Relaxed structures from a DFT study of these cases:
- interstitial H in Os (P63/mmc)
- a neutral Os vacancy in Os (P63/mmc)
- H trapped at a vacancy in Os (P63/mmc)
- H migration by the interstitial mechanism in Os (P63/mmc)

They can include metastable forms, forms that only their symmetry keeps from distorting, and reference structures, such as a clean host or a free molecule. Many lattices were held, and may come from another functional. Learned potentials proposed many of the starting structures, and made any amorphous part.

A supercell (1 H and 96 Os atoms), relaxed in r2SCAN:
97
Lattice="10.96 0 0 -5.48 9.4916 0 0 0 12.9651" pbc="T T T"
Os -0.008 1.587 1.075
Os 2.74 1.618 1.059
Os 5.487 1.587 1.075
Os 8.22 1.581 1.081
Os -1.369 3.956 1.081
Os 1.372 3.954 1.08
Os 4.108 3.955 1.08
Os 6.849 3.956 1.081
Os -2.74 6.319 1.075
Os 0 6.33 1.08
Os 2.74 6.328 1.079
Os 5.48 6.33 1.08
Os -4.141 8.683 1.059
Os -1.34 8.683 1.059
Os 1.369 8.7 1.08
Os 4.111 8.7 1.08
H 2.74 0.001 2.16
Os 6.849 0.792 3.242
Os 9.591 0.792 3.242
Os 0 3.162 3.242
Os 2.74 3.173 3.247
Os 5.48 3.162 3.242
Os 8.22 3.164 3.243
Os -1.372 5.538 3.242
Os 1.369 5.537 3.241
Os 4.111 5.537 3.241
Os 6.852 5.538 3.242
Os 0.008 7.906 3.247
Os 2.74 7.911 3.241
Os 5.472 7.906 3.247
Os 1.339 0.809 3.263
Os 4.141 0.809 3.263
Os -2.74 7.874 3.263
Os -0.003 1.584 5.409
Os 2.74 1.586 5.407
Os 5.483 1.584 5.409
Os 8.22 1.582 5.402
Os -1.369 3.956 5.402
Os 1.37 3.957 5.404
Os 4.11 3.957 5.404
Os 6.849 3.956 5.402
Os -2.74 6.324 5.409
Os 0.001 6.327 5.404
Os 2.74 6.328 5.401
Os 5.479 6.327 5.404
Os -4.114 8.699 5.406
Os -1.366 8.699 5.407
Os 1.371 8.7 5.404
Os 4.109 8.7 5.404
Os 1.369 0.792 7.564
Os 4.111 0.792 7.564
Os 6.85 0.792 7.563
Os 9.59 0.792 7.563
Os -0.001 3.164 7.563
Os 2.74 3.165 7.562
Os 5.48 3.164 7.563
Os 8.22 3.164 7.562
Os -1.37 5.537 7.563
Os 1.371 5.537 7.564
Os 4.109 5.537 7.564
Os 6.85 5.537 7.563
Os -2.74 7.909 7.564
Os 0 7.91 7.562
Os 2.74 7.909 7.564
Os 5.479 7.91 7.562
Os 0 1.583 9.725
Os 2.74 1.583 9.723
Os 5.48 1.583 9.725
Os 8.22 1.583 9.723
Os -1.371 3.955 9.723
Os 1.37 3.956 9.724
Os 4.11 3.956 9.724
Os 6.851 3.955 9.723
Os -2.74 6.328 9.725
Os 0.001 6.328 9.724
Os 2.74 6.328 9.725
Os 5.479 6.328 9.724
Os -4.111 8.7 9.723
Os -1.369 8.7 9.723
Os 1.37 8.7 9.724
Os 4.11 8.7 9.724
Os 1.366 0.793 11.881
Os 4.114 0.793 11.881
Os 6.851 0.792 11.883
Os 9.589 0.792 11.883
Os -0.001 3.165 11.883
Os 2.74 3.168 11.878
Os 5.481 3.165 11.883
Os 8.22 3.164 11.886
Os -1.37 5.535 11.883
Os 1.369 5.537 11.885
Os 4.111 5.537 11.885
Os 6.85 5.535 11.883
Os -2.74 7.906 11.881
Os 0.003 7.908 11.879
Os 2.74 7.911 11.885
Os 5.477 7.908 11.879

A supercell (95 Os atoms), relaxed in r2SCAN:
95
Lattice="10.96 0 0 -5.48 9.4916 0 0 0 12.9651" pbc="T T T"
Os 2.731 1.579 1.08
Os 5.479 1.58 1.08
Os 8.227 1.579 1.08
Os 1.362 3.95 1.08
Os -1.365 3.95 1.081
Os 4.108 3.955 1.081
Os 6.849 3.955 1.08
Os -2.739 6.329 1.08
Os -0.001 6.331 1.08
Os 2.738 6.329 1.08
Os 5.479 6.329 1.08
Os -4.112 8.709 1.081
Os -1.369 8.699 1.08
Os 1.367 8.7 1.08
Os 4.11 8.71 1.08
Os 1.341 0.807 3.238
Os 4.113 0.791 3.239
Os 6.845 0.791 3.239
Os 9.616 0.807 3.238
Os -0.001 3.132 3.238
Os 2.729 3.158 3.224
Os 5.479 3.164 3.243
Os 8.229 3.158 3.224
Os -1.373 5.541 3.239
Os 1.371 5.541 3.239
Os 4.109 5.537 3.243
Os 6.849 5.537 3.243
Os -2.738 7.907 3.239
Os -0.001 7.91 3.245
Os 2.737 7.907 3.239
Os 5.479 7.922 3.224
Os -0.001 1.582 5.405
Os 2.736 1.577 5.392
Os 5.479 1.583 5.403
Os 8.223 1.577 5.391
Os -1.365 3.955 5.391
Os 1.363 3.955 5.391
Os 4.105 3.953 5.398
Os 6.853 3.953 5.398
Os -2.742 6.327 5.403
Os -0.001 6.324 5.399
Os 2.74 6.327 5.403
Os 5.479 6.333 5.398
Os -4.108 8.706 5.392
Os -1.374 8.703 5.399
Os 1.372 8.703 5.399
Os 4.106 8.706 5.392
Os 1.372 0.79 7.563
Os 4.107 0.793 7.563
Os 6.851 0.793 7.563
Os 9.586 0.79 7.563
Os -0.001 3.167 7.563
Os 2.735 3.162 7.563
Os 5.479 3.164 7.563
Os 8.223 3.162 7.563
Os -1.371 5.534 7.563
Os 1.37 5.534 7.563
Os 4.109 5.537 7.563
Os 6.849 5.537 7.563
Os -2.744 7.911 7.563
Os -0.001 7.91 7.563
Os 2.742 7.911 7.563
Os 5.479 7.915 7.563
Os -0.001 1.582 9.721
Os 2.736 1.577 9.734
Os 5.479 1.583 9.723
Os 8.223 1.577 9.734
Os -1.365 3.955 9.734
Os 1.363 3.955 9.734
Os 4.105 3.953 9.728
Os 6.853 3.953 9.728
Os -2.742 6.327 9.722
Os -0.001 6.324 9.726
Os 2.74 6.327 9.723
Os 5.479 6.333 9.728
Os -4.108 8.706 9.734
Os -1.374 8.703 9.726
Os 1.372 8.703 9.726
Os 4.106 8.706 9.734
Os 1.341 0.807 11.887
Os 4.113 0.791 11.887
Os 6.845 0.791 11.887
Os 9.616 0.807 11.888
Os -0.001 3.132 11.888
Os 2.729 3.158 11.903
Os 5.479 3.164 11.883
Os 8.229 3.159 11.902
Os -1.373 5.541 11.887
Os 1.371 5.541 11.887
Os 4.109 5.537 11.883
Os 6.849 5.537 11.883
Os -2.738 7.906 11.887
Os -0.001 7.91 11.881
Os 2.737 7.907 11.887
Os 5.479 7.921 11.902

A supercell (1 H and 95 Os atoms), relaxed in r2SCAN:
96
Lattice="10.96 0 0 -5.48 9.4916 0 0 0 12.9651" pbc="T T T"
Os 2.745 1.581 1.089
Os 5.479 1.577 1.079
Os 8.214 1.581 1.089
Os -1.373 3.959 1.089
Os 1.372 3.959 1.089
Os 4.108 3.954 1.082
Os 6.851 3.954 1.082
Os -2.737 6.329 1.08
Os 0 6.329 1.081
Os 2.736 6.33 1.08
Os 5.48 6.329 1.082
Os -4.107 8.695 1.089
Os -1.369 8.699 1.081
Os 1.368 8.699 1.081
Os 4.106 8.695 1.089
Os 1.343 0.806 3.237
Os 4.115 0.79 3.242
Os 6.844 0.789 3.241
Os 9.617 0.806 3.237
Os -0.001 3.132 3.237
Os 2.731 3.158 3.228
Os 5.48 3.163 3.244
Os 8.228 3.158 3.228
Os -1.372 5.541 3.241
Os 1.371 5.541 3.242
Os 4.11 5.536 3.244
Os 6.85 5.536 3.244
Os -2.737 7.905 3.242
Os 0 7.909 3.245
Os 2.736 7.905 3.242
Os 5.48 7.919 3.228
Os 0 1.582 5.407
Os 2.736 1.577 5.392
Os 5.48 1.583 5.405
Os 8.223 1.577 5.392
Os -1.364 3.954 5.392
Os 1.364 3.954 5.392
Os 4.106 3.952 5.4
Os 6.853 3.952 5.4
Os -2.742 6.327 5.405
Os 0 6.324 5.4
Os 2.741 6.327 5.405
Os 5.48 6.331 5.4
Os -4.108 8.706 5.392
Os -1.373 8.702 5.4
Os 1.373 8.702 5.4
Os 4.107 8.706 5.392
Os 1.371 0.789 7.566
Os 4.108 0.792 7.562
Os 6.851 0.792 7.562
Os 9.588 0.79 7.566
Os -0.001 3.165 7.566
Os 2.736 3.161 7.562
Os 5.479 3.164 7.564
Os 8.223 3.161 7.562
Os -1.371 5.534 7.562
Os 1.371 5.534 7.562
Os 4.111 5.536 7.564
Os 6.849 5.536 7.564
Os -2.743 7.91 7.562
Os 0 7.909 7.562
Os 2.742 7.91 7.562
Os 5.48 7.913 7.562
Os 0 1.582 9.738
Os 2.742 1.581 9.725
Os 5.479 1.581 9.723
Os 8.217 1.581 9.725
Os -1.372 3.957 9.725
Os 1.371 3.957 9.725
Os 4.105 3.952 9.729
Os 6.854 3.952 9.729
Os -2.74 6.327 9.723
Os 0 6.324 9.725
Os 2.739 6.327 9.723
Os 5.48 6.333 9.729
Os -4.109 8.698 9.725
Os -1.373 8.702 9.725
Os 1.372 8.702 9.725
Os 4.108 8.698 9.725
Os 1.385 0.782 11.883
Os 4.106 0.792 11.886
Os 6.853 0.792 11.886
Os 9.575 0.782 11.883
Os -0.001 3.181 11.883
Os 2.732 3.159 11.903
Os 5.479 3.163 11.883
Os 8.227 3.159 11.903
Os -1.37 5.533 11.886
Os 1.369 5.533 11.886
Os 4.109 5.536 11.883
Os 6.85 5.537 11.883
Os -2.743 7.911 11.886
Os 0 7.909 11.881
Os 2.742 7.911 11.886
Os 5.48 7.918 11.903
H -0.002 1.581 12.852

A supercell (1 H and 95 Os atoms), relaxed in r2SCAN:
96
Lattice="10.96 0 0 -5.48 9.4916 0 0 0 12.9651" pbc="T T T"
Os 2.732 1.563 1.08
Os 5.494 1.582 1.08
Os 8.226 1.578 1.08
H 1.058 2.192 1.075
Os -1.382 3.957 1.08
Os 1.35 3.957 1.08
Os 4.104 3.951 1.08
Os 6.847 3.953 1.08
Os -2.736 6.33 1.08
Os -0.001 6.321 1.08
Os 2.747 6.339 1.08
Os 5.477 6.325 1.08
Os -4.113 8.688 1.081
Os -1.376 8.703 1.08
Os 1.367 8.698 1.08
Os 4.111 8.707 1.08
Os 4.114 0.791 3.24
Os 6.848 0.788 3.24
Os 9.618 0.806 3.241
Os 2.731 3.158 3.233
Os 5.477 3.163 3.242
Os 8.227 3.156 3.227
Os -1.372 5.537 3.24
Os 1.373 5.539 3.24
Os 4.109 5.534 3.242
Os 6.85 5.536 3.243
Os -2.74 7.907 3.241
Os -0.003 7.907 3.242
Os 2.737 7.908 3.24
Os 5.478 7.919 3.226
Os 1.346 0.788 3.259
Os -0.014 3.143 3.259
Os -0.001 1.581 5.405
Os 2.739 1.576 5.396
Os 5.481 1.582 5.403
Os 8.221 1.576 5.392
Os -1.367 3.955 5.394
Os 1.365 3.956 5.396
Os 4.104 3.951 5.402
Os 6.852 3.951 5.398
Os -2.741 6.327 5.404
Os 0 6.324 5.398
Os 2.741 6.328 5.404
Os 5.479 6.33 5.398
Os -4.108 8.702 5.394
Os -1.372 8.701 5.398
Os 1.372 8.701 5.398
Os 4.106 8.704 5.392
Os 1.372 0.787 7.563
Os 4.109 0.791 7.563
Os 6.852 0.791 7.563
Os 9.588 0.789 7.563
Os -0.002 3.167 7.563
Os 2.735 3.16 7.563
Os 5.48 3.164 7.563
Os 8.223 3.16 7.563
Os -1.371 5.535 7.563
Os 1.37 5.535 7.563
Os 4.11 5.536 7.562
Os 6.849 5.535 7.563
Os -2.742 7.909 7.563
Os 0 7.909 7.563
Os 2.742 7.91 7.563
Os 5.479 7.913 7.563
Os -0.001 1.581 9.721
Os 2.739 1.576 9.73
Os 5.481 1.582 9.722
Os 8.221 1.576 9.733
Os -1.367 3.955 9.732
Os 1.365 3.956 9.73
Os 4.104 3.951 9.724
Os 6.852 3.952 9.728
Os -2.741 6.327 9.722
Os 0 6.324 9.728
Os 2.741 6.328 9.722
Os 5.479 6.33 9.728
Os -4.108 8.702 9.732
Os -1.372 8.701 9.728
Os 1.372 8.701 9.728
Os 4.106 8.704 9.733
Os 1.346 0.788 11.866
Os 4.114 0.791 11.885
Os 6.848 0.788 11.885
Os 9.618 0.807 11.885
Os -0.014 3.143 11.866
Os 2.731 3.158 11.893
Os 5.477 3.163 11.883
Os 8.227 3.156 11.899
Os -1.372 5.537 11.885
Os 1.373 5.539 11.885
Os 4.109 5.534 11.883
Os 6.85 5.536 11.882
Os -2.74 7.907 11.885
Os -0.003 7.907 11.884
Os 2.736 7.908 11.886
Os 5.477 7.918 11.899

A supercell (1 H and 95 Os atoms), relaxed in r2SCAN:
96
Lattice="10.96 0 0 -5.48 9.4916 0 0 0 12.9651" pbc="T T T"
H -0.001 2.744 0.721
Os 2.744 1.576 1.082
Os 5.479 1.578 1.081
Os 8.215 1.576 1.082
Os -1.397 3.958 1.089
Os 1.396 3.958 1.089
Os 4.103 3.952 1.081
Os 6.855 3.952 1.081
Os -2.742 6.335 1.081
Os -0.001 6.321 1.081
Os 2.741 6.335 1.081
Os 5.479 6.327 1.08
Os -4.112 8.708 1.08
Os -1.369 8.697 1.08
Os 1.367 8.697 1.08
Os 4.111 8.708 1.08
Os 1.342 0.802 3.241
Os 4.115 0.788 3.241
Os 6.844 0.788 3.241
Os 9.617 0.802 3.241
Os 2.732 3.153 3.232
Os 5.479 3.165 3.243
Os 8.227 3.153 3.231
Os -1.376 5.539 3.242
Os 1.375 5.54 3.242
Os 4.109 5.537 3.244
Os 6.849 5.537 3.244
Os -2.738 7.909 3.239
Os -0.001 7.906 3.244
Os 2.737 7.909 3.24
Os 5.479 7.92 3.225
Os -0.001 3.138 3.261
Os -0.001 1.581 5.404
Os 2.737 1.577 5.393
Os 5.479 1.583 5.403
Os 8.222 1.577 5.393
Os -1.368 3.957 5.394
Os 1.366 3.957 5.394
Os 4.106 3.953 5.399
Os 6.853 3.953 5.399
Os -2.742 6.329 5.404
Os -0.001 6.325 5.399
Os 2.741 6.329 5.404
Os 5.479 6.332 5.398
Os -4.108 8.706 5.392
Os -1.373 8.702 5.398
Os 1.372 8.702 5.399
Os 4.107 8.706 5.392
Os 1.37 0.787 7.563
Os 4.108 0.792 7.563
Os 6.851 0.792 7.562
Os 9.589 0.787 7.563
Os -0.001 3.168 7.563
Os 2.736 3.161 7.562
Os 5.479 3.164 7.562
Os 8.222 3.161 7.562
Os -1.372 5.536 7.562
Os 1.37 5.536 7.562
Os 4.11 5.536 7.563
Os 6.849 5.536 7.563
Os -2.743 7.911 7.563
Os -0.001 7.909 7.562
Os 2.742 7.911 7.563
Os 5.479 7.914 7.562
Os -0.001 1.579 9.726
Os 2.739 1.579 9.73
Os 5.479 1.582 9.722
Os 8.22 1.578 9.73
Os -1.372 3.957 9.725
Os 1.37 3.957 9.725
Os 4.106 3.951 9.726
Os 6.853 3.951 9.726
Os -2.741 6.327 9.721
Os -0.001 6.325 9.726
Os 2.74 6.327 9.721
Os 5.479 6.332 9.728
Os -4.108 8.704 9.733
Os -1.373 8.7 9.726
Os 1.372 8.7 9.726
Os 4.107 8.704 9.733
Os 1.348 0.792 11.878
Os 4.114 0.787 11.885
Os 6.845 0.787 11.885
Os 9.611 0.791 11.878
Os 0 3.133 11.857
Os 2.734 3.153 11.896
Os 5.479 3.164 11.883
Os 8.225 3.153 11.896
Os -1.375 5.535 11.884
Os 1.374 5.535 11.884
Os 4.108 5.535 11.883
Os 6.85 5.535 11.883
Os -2.738 7.906 11.886
Os -0.001 7.905 11.882
Os 2.737 7.906 11.886
Os 5.479 7.919 11.901
